Relaxed surfaces of Zn2Sn2As3P (C2)

Miller indices refer to the conventional cell with roughly a = 13.1 Å, b = 5.9 Å, c = 5.9 Å, beta = 116.4°. A slab's termination, or an adsorbate's site, needn't be the most stable one. Unless it was free, the lattice is the bulk crystal's, which may come from another functional.

A (40-1) slab (12 As, 4 P, 8 Sn and 8 Zn atoms), relaxed in r2SCAN+rVV10 with the first 12 atoms held:
32
Lattice="5.7919 0 0 -2.8959 10.4281 0 0 0 26.8099" pbc="T T F"
Sn -0.076 7.65 11.126
As 1.395 9.775 11.457
Zn 2.891 1.303 11.955
P 4.195 3.233 12.348
Zn 2.891 5.162 12.741
As -1.501 7.118 13.24
Sn 2.82 9.244 13.57
As 1.537 0.834 13.956
Sn -0.076 2.853 14.341
As 1.395 4.978 14.672
Zn -0.005 6.934 15.171
P 1.3 8.864 15.563
As 1.615 10.349 7.298
Sn 0.66 7.915 7.65
As 4.449 4.054 8.033
Sn 3.157 1.823 8.324
Zn 3.204 5.904 8.988
P -1.523 8.005 9.04
Zn 2.847 9.875 9.462
As 1.314 1.432 10.055
Sn -0.097 3.627 10.333
As 1.538 5.625 10.715
Zn 2.738 0.195 16.073
As 4.209 2.263 16.435
Sn 2.759 4.46 16.848
As -1.506 6.509 17.082
Sn 2.769 8.605 17.636
Zn 0.03 3.049 17.978
As -1.01 10.2 18.315
Zn 0.343 6.359 18.651
P 1.506 4.345 19.019
As 0.704 8.674 19.336

A (201) slab (24 As, 8 P, 16 Sn and 16 Zn atoms), relaxed in r2SCAN+rVV10:
64
Lattice="5.7919 0 0 0 20.8556 0 0 0 27.1409" pbc="T T F"
P 2.045 2.955 7.54
As 4.148 8.738 7.66
As 1.415 19.241 7.748
Sn 4.999 11.298 8.026
Sn 2.611 0.651 8.23
As 3.829 4.328 8.267
As 1.337 15.309 8.376
Zn 2.603 17.344 8.814
Zn 5.751 7.576 8.857
Zn 0.037 2.95 9.006
As 1.441 11.3 9.434
Zn 2.563 13.528 9.392
As 4.594 0.937 9.816
Sn 2.858 9.143 9.916
Sn 0.047 19.535 9.974
P 4.287 17.601 10.401
P 1.429 7.114 10.495
Sn 2.919 4.992 10.647
Sn 0.056 15.615 10.604
As 4.363 13.484 11.02
As 1.324 3.019 11.148
Zn 0.088 11.61 11.511
Zn 2.953 1.223 11.701
As 4.501 9.588 11.898
As 1.65 20 12.002
Zn 0.01 7.554 12.363
Zn 3.004 17.977 12.358
As 4.296 5.678 12.784
As 1.461 16.12 12.776
Sn 2.903 13.988 13.147
Sn 5.751 3.566 13.261
P 1.344 11.985 13.474
P 4.24 1.571 13.667
Sn 2.855 9.991 13.879
Sn 0.007 20.424 13.994
As 1.4 7.879 14.357
As 4.357 18.292 14.365
Zn 2.906 6.002 14.778
Zn 0.109 16.436 14.783
As 4.546 14.412 15.139
As 1.605 3.969 15.243
Zn 0.058 12.334 15.44
Zn 2.984 1.947 15.63
As 4.22 10.538 15.993
As 1.467 0.073 16.121
Sn 0.023 8.565 16.494
Sn 2.952 18.797 16.537
P 4.324 6.443 16.646
P 1.391 16.811 16.74
Sn 5.754 4.414 17.225
Sn 2.942 14.877 17.167
As 1.698 12.619 17.325
Zn 5.459 0.029 17.749
As 4.337 2.257 17.707
Zn 2.933 10.607 18.135
Zn 2.855 5.981 18.284
Zn 5.499 17.069 18.327
As 4.232 19.104 18.765
As 0.933 9.229 18.874
Sn 5.507 12.905 18.911
Sn 2.103 2.258 19.115
As 4.311 15.172 19.393
As 1.252 4.819 19.481
P 4.941 10.602 19.601

A (010) slab (12 As, 4 P, 8 Sn and 8 Zn atoms), relaxed in r2SCAN+rVV10 with the first 12 atoms held:
32
Lattice="5.7748 0 0 0.0003 11.6118 0 0 0 25.8637" pbc="T T F"
P 0 5.806 11.34
As 3.043 2.902 11.435
As 2.732 8.71 11.435
As 0 0 11.578
Zn 4.272 1.401 12.932
Sn 1.425 4.362 12.86
Sn 4.35 7.25 12.86
Zn 1.503 10.211 12.932
P 2.887 0 14.236
As 5.619 2.904 14.331
As 0.156 8.708 14.331
As 2.888 5.806 14.474
Zn 1.423 10.12 8.217
As 5.521 8.525 8.304
P 2.999 0.11 8.402
As 0.527 3.655 8.655
As 2.155 5.256 8.972
Sn 1.493 1.47 9.928
Zn 1.174 7.405 9.935
Sn 4.327 10.166 9.94
Zn 4.284 4.465 9.98
Sn 1.425 1.401 15.754
Zn 4.432 4.395 15.801
Sn 4.287 10.12 15.802
Zn 1.391 7.283 15.857
P 0.052 5.795 17.128
As 2.827 3.102 17.204
As 2.62 8.86 17.399
As 0.178 11.411 17.451
Zn 4.36 1.464 17.732
Sn 3.65 6.617 18.064
Sn 1.503 4.666 19.008

A (11-1) slab (9 As, 3 P, 6 Sn and 6 Zn atoms), relaxed in r2SCAN+rVV10 with the first 8 atoms held:
24
Lattice="7.1015 0 0 -2.3918 6.6867 0 0 0 24.681" pbc="T T F"
P 2.992 4.248 11.229
Sn 0.612 3.377 11.294
Zn 2.941 6.609 11.289
As 0.54 0.767 11.397
As 4.081 0.755 13.231
Sn 4.132 3.359 13.312
Zn 1.744 0.044 13.418
As -0.537 4.277 13.452
As 3.105 3.992 6.948
P 0.734 0.823 7.09
Sn 3.25 6.421 7.622
Zn 0.971 3.107 7.654
As -0.676 4.091 9.14
Sn 1.808 0.005 9.219
Zn 4.018 3.488 9.216
As 4.208 1.007 9.351
P 0.62 0.966 15.322
Sn 5.368 0.022 15.402
Zn 0.494 3.351 15.52
As 2.862 4.099 15.465
Zn 4.506 3.173 16.965
Sn -0.353 6.409 16.967
As 4.288 0.828 17.647
As -0.483 4.013 17.725

A (20-1) slab (18 As, 6 P, 12 Sn and 12 Zn atoms), relaxed in r2SCAN+rVV10 with the first 22 atoms held:
48
Lattice="5.7919 0 0 0 12.9687 0 0 0 29.7918" pbc="T T F"
As 1.395 5.102 11.774
As 4.291 11.587 11.774
Zn 5.787 3.156 12.311
Zn 2.891 9.641 12.311
P 1.3 1.286 12.926
P 4.195 7.77 12.926
Zn 2.891 5.899 13.542
Zn 5.787 12.384 13.542
As 4.291 3.954 14.079
As 1.395 10.438 14.079
Sn 2.82 1.944 14.846
Sn 5.716 8.428 14.846
As 4.433 0 15.512
As 1.537 6.484 15.512
Sn 5.716 4.54 16.178
Sn 2.82 11.025 16.178
As 1.395 2.531 16.944
As 4.291 9.015 16.944
Zn 5.787 0.585 17.481
Zn 2.891 7.069 17.481
P 4.195 5.199 18.097
P 1.3 11.683 18.097
P 1.587 3.785 7.525
P 3.625 11.104 7.833
Zn 0.022 5.307 7.968
Zn 0.511 2.042 8.625
Zn 3.048 9.03 8.69
As 1.75 12.68 8.743
As 4.146 6.704 8.87
Sn 2.806 4.486 9.631
Sn 5.543 11.11 9.567
As 4.501 2.494 10.268
As 1.337 9.114 10.354
Sn 2.815 0.585 11.019
Sn 5.672 7.089 11.015
Zn 2.929 3.302 18.729
Zn 0.102 9.744 18.695
As 4.252 1.358 19.306
As 1.584 7.902 19.377
Sn 5.785 5.89 20.015
Sn 2.704 12.33 20.072
As 1.337 3.663 20.575
As 4.694 10.657 20.658
Sn 5.355 1.754 21.704
Zn 2.923 4.96 21.7
Sn 2.909 8.646 21.731
As 0.623 12.078 21.841
As 4.556 6.532 22.242

A (20-1) slab (18 As, 6 P, 12 Sn and 12 Zn atoms), relaxed in r2SCAN+rVV10 with the first 22 atoms held:
48
Lattice="5.7919 0 0 0 12.9687 0 0 0 29.7918" pbc="T T F"
As 1.395 5.102 11.774
As 4.291 11.587 11.774
Zn 5.787 3.156 12.311
Zn 2.891 9.641 12.311
P 1.3 1.286 12.926
P 4.195 7.77 12.926
Zn 2.891 5.899 13.542
Zn 5.787 12.384 13.542
As 4.291 3.954 14.079
As 1.395 10.438 14.079
Sn 2.82 1.944 14.846
Sn 5.716 8.428 14.846
As 4.433 0 15.512
As 1.537 6.484 15.512
Sn 5.716 4.54 16.178
Sn 2.82 11.025 16.178
As 1.395 2.531 16.944
As 4.291 9.015 16.944
Zn 5.787 0.585 17.481
Zn 2.891 7.069 17.481
P 4.195 5.199 18.097
P 1.3 11.683 18.097
P 1.589 3.773 7.534
P 3.695 11.042 7.824
Zn 0.027 5.292 7.975
Zn 0.505 2.032 8.642
Zn 3.078 9.005 8.695
As 1.722 12.719 8.746
As 4.155 6.686 8.882
Sn 2.803 4.48 9.636
Sn 5.561 11.111 9.568
As 4.491 2.502 10.279
As 1.357 9.115 10.354
Sn 2.81 0.585 11.011
Sn 5.683 7.096 11.017
Zn 2.927 3.3 18.726
Zn 0.102 9.743 18.685
As 4.253 1.357 19.312
As 1.58 7.9 19.379
Sn 5.782 5.882 20.014
Sn 2.697 12.335 20.074
As 1.337 3.659 20.583
As 4.696 10.664 20.649
Sn 5.356 1.746 21.711
Zn 2.918 4.961 21.706
Sn 2.935 8.643 21.7
As 0.624 12.064 21.85
As 4.558 6.528 22.247

A (40-1) slab (24 As, 8 P, 16 Sn and 16 Zn atoms), relaxed in r2SCAN+rVV10 with the first 22 atoms held:
64
Lattice="10.8227 0 0 3.0996 11.1613 0 0 0 27.1406" pbc="T T F"
As 10.595 1.621 11.457
As 12.145 7.202 11.457
Zn 2.031 2.446 11.955
Zn 3.581 8.027 11.955
P 3.542 0.673 12.348
P 5.092 6.254 12.348
Zn 5.75 1.413 12.741
Zn 7.3 6.994 12.741
As 8.81 5.122 13.24
As 10.36 10.703 13.24
Sn 9.702 0.39 13.57
Sn 11.252 5.971 13.57
As 1.942 3.876 13.956
As 3.492 9.457 13.956
Sn 4.319 4.891 14.341
Sn 5.869 10.471 14.341
As 5.973 2.905 14.672
As 7.523 8.486 14.672
Zn 8.232 3.73 15.171
Zn 9.782 9.31 15.171
P 9.743 1.957 15.563
P 11.292 7.537 15.563
As 1.934 6.789 7.32
Sn 10.608 8.251 7.742
As 10.526 2.543 7.774
As 4.015 0.325 8.044
As 5.946 5.809 8.037
Sn 2.239 2.256 8.437
Sn 4.112 7.65 8.353
Zn 8.213 6.431 8.797
Zn 6.185 0.893 9.019
P 9.941 4.57 8.977
P 11.097 10.5 8.99
Zn 10.092 0.439 9.395
Zn 11.935 5.753 9.502
As 4.025 9.617 9.991
As 2.714 4.033 10.184
Sn 5.215 4.709 10.336
Sn 6.565 10.253 10.331
As 6.638 2.574 10.712
As 8.152 8.109 10.666
Sn 9.019 3.621 11.143
Sn 10.508 9.214 11.149
Zn 1.066 2.789 16.048
Zn 2.603 8.406 16.028
As 2.665 0.905 16.427
As 4.132 6.45 16.444
Sn 5.144 1.684 16.865
Sn 6.601 7.364 16.863
As 8.083 5.266 17.045
As 9.827 10.801 17.159
Sn 10.494 6.07 17.576
Sn 9.091 0.719 17.663
As 2.929 9.813 18.018
Zn 5.333 10.237 17.973
Zn 4.399 4.726 18.059
As 11.652 3.809 18.262
Zn 7.557 3.576 18.696
Zn 8.922 9.166 18.71
P 5.319 2.942 19.038
P 6.663 8.664 18.958
As 9.725 2.643 19.374
Sn 2.234 7.64 19.376
As 10.45 7.575 19.696

A (40-1) slab (24 As, 8 P, 16 Sn and 16 Zn atoms), relaxed in r2SCAN+rVV10 with the first 22 atoms held:
64
Lattice="5.7919 0 0 0 20.8561 0 0 0 27.1406" pbc="T T F"
Zn 2.891 1.303 11.57
Zn 5.787 11.731 11.57
P 4.195 3.233 11.963
P 1.3 13.661 11.963
Zn 2.891 5.162 12.356
Zn 5.787 15.591 12.356
As 4.291 7.118 12.854
As 1.395 17.547 12.854
Sn 2.82 9.244 13.185
Sn 5.716 19.672 13.185
As 1.537 0.834 13.57
As 4.433 11.262 13.57
Sn 5.716 2.853 13.956
Sn 2.82 13.281 13.956
As 1.395 4.978 14.287
As 4.291 15.406 14.287
Zn 5.787 6.934 14.785
Zn 2.891 17.362 14.785
P 1.3 8.864 15.178
P 4.195 19.292 15.178
Zn 2.891 0.366 15.571
Zn 5.787 10.794 15.571
Sn 5.157 13.128 7.251
As 3.457 19.906 7.465
As 4.309 3.847 7.703
As 1.612 14.531 7.691
Sn 3.019 1.568 8.117
P 4.42 7.925 8.516
Zn 0.616 16.556 8.56
P 1.637 18.78 8.648
Zn 3.261 5.901 8.712
Zn 5.57 20.184 9.107
Zn 3.264 9.689 9.461
As 4.389 11.929 9.539
As 1.104 1.372 9.775
Sn 5.676 3.645 9.94
Sn 2.832 14.015 9.94
As 4.534 16.112 10.256
As 1.509 5.622 10.357
Sn 5.666 7.65 10.659
Sn 2.862 18.086 10.783
As 1.399 9.768 11.042
As 4.283 20.195 11.145
As 1.387 12.758 15.996
As 4.295 2.329 16.099
Sn 5.758 14.866 16.357
Sn 2.77 4.447 16.482
As 4.405 6.475 16.784
As 1.638 16.84 16.885
Sn 2.78 8.451 17.201
Sn 5.728 18.938 17.2
As 4 10.724 17.366
As 1.493 0.168 17.602
Zn 0.368 2.407 17.68
Zn 2.674 12.769 18.034
Zn 0.365 6.196 18.429
P 4.533 14.172 18.493
P 1.524 4.171 18.625
Zn 3.512 16.397 18.581
Sn 0.123 10.528 19.023
As 1.413 8.249 19.437
As 4.508 18.422 19.45
As 0.561 13.047 19.675
Sn 2.262 19.824 19.89

A (11-1) slab (15 As, 5 P, 10 Sn and 10 Zn atoms), relaxed in r2SCAN+rVV10 with the first 16 atoms held:
40
Lattice="7.1015 0 0 -2.3918 6.6867 0 0 0 32.8935" pbc="T T F"
P 2.992 4.248 13.317
Sn 0.612 3.377 13.381
Zn 2.941 6.609 13.377
As 0.54 0.767 13.485
As 4.081 0.755 15.319
Sn 4.132 3.359 15.4
Zn 1.744 0.044 15.506
As -0.537 4.277 15.54
P 0.63 0.895 17.407
Sn 5.351 0.023 17.471
Zn 0.579 3.256 17.466
As 2.888 4.1 17.575
As -0.672 4.089 19.408
Sn 1.77 0.006 19.489
As 4.203 0.924 19.629
Zn 4.092 3.378 19.595
As 4.23 0.704 7.029
As -0.359 4.185 6.952
Sn 4.552 3.193 7.68
Zn -0.323 6.452 7.778
Zn 0.51 3.303 9.12
P 0.659 0.92 9.236
Sn 5.393 0.001 9.261
As 2.853 4.083 9.415
As -0.636 4.105 11.199
Sn 1.797 0.03 11.325
As 4.242 0.924 11.435
Zn 4.125 3.379 11.442
P 2.995 4.221 21.497
Zn 2.936 6.582 21.544
Sn 0.609 3.366 21.552
As 0.543 0.75 21.684
As 4.01 0.715 23.506
Sn 4.137 3.321 23.589
As -0.539 4.27 23.718
Zn 1.648 0.044 23.808
Zn 0.873 2.989 25.206
Sn 3.316 6.519 25.239
P 0.751 0.781 25.884
As 3.032 4.007 25.861

A (11-1) slab (15 As, 5 P, 10 Sn and 10 Zn atoms), relaxed in r2SCAN+rVV10 with the first 16 atoms held:
40
Lattice="7.1015 0 0 -2.3918 6.6867 0 0 0 32.8598" pbc="T T F"
As 4.081 0.755 13.231
Sn 4.132 3.359 13.312
Zn 1.744 0.044 13.418
As -0.537 4.277 13.452
P 0.63 0.895 15.319
Sn 5.351 0.023 15.383
Zn 0.579 3.256 15.378
As 2.888 4.1 15.487
As -0.672 4.089 17.32
Sn 1.77 0.006 17.402
As 4.203 0.924 17.541
Zn 4.092 3.378 17.507
P 2.978 4.228 19.408
Sn 0.598 3.357 19.472
Zn 2.927 6.589 19.468
As 0.526 0.747 19.576
As 3.111 3.988 6.945
P 0.747 0.812 7.091
Sn 3.263 6.414 7.629
Zn 0.982 3.096 7.658
As -0.667 4.075 9.143
Zn 4.029 3.478 9.209
Sn -0.569 6.676 9.216
As 4.219 0.999 9.358
P 2.989 4.241 11.215
Sn 0.608 3.355 11.303
Zn 2.959 6.614 11.301
As 0.565 0.745 11.399
As 4.095 0.72 21.426
Sn 4.119 3.326 21.469
Zn 1.748 0.022 21.577
As -0.546 4.241 21.659
P 0.624 0.936 23.496
As 2.863 4.065 23.636
Sn 2.982 6.675 23.597
Zn 0.498 3.316 23.721
Zn 4.504 3.143 25.141
Sn -0.347 6.379 25.143
As 4.289 0.799 25.836
As -0.493 3.989 25.916
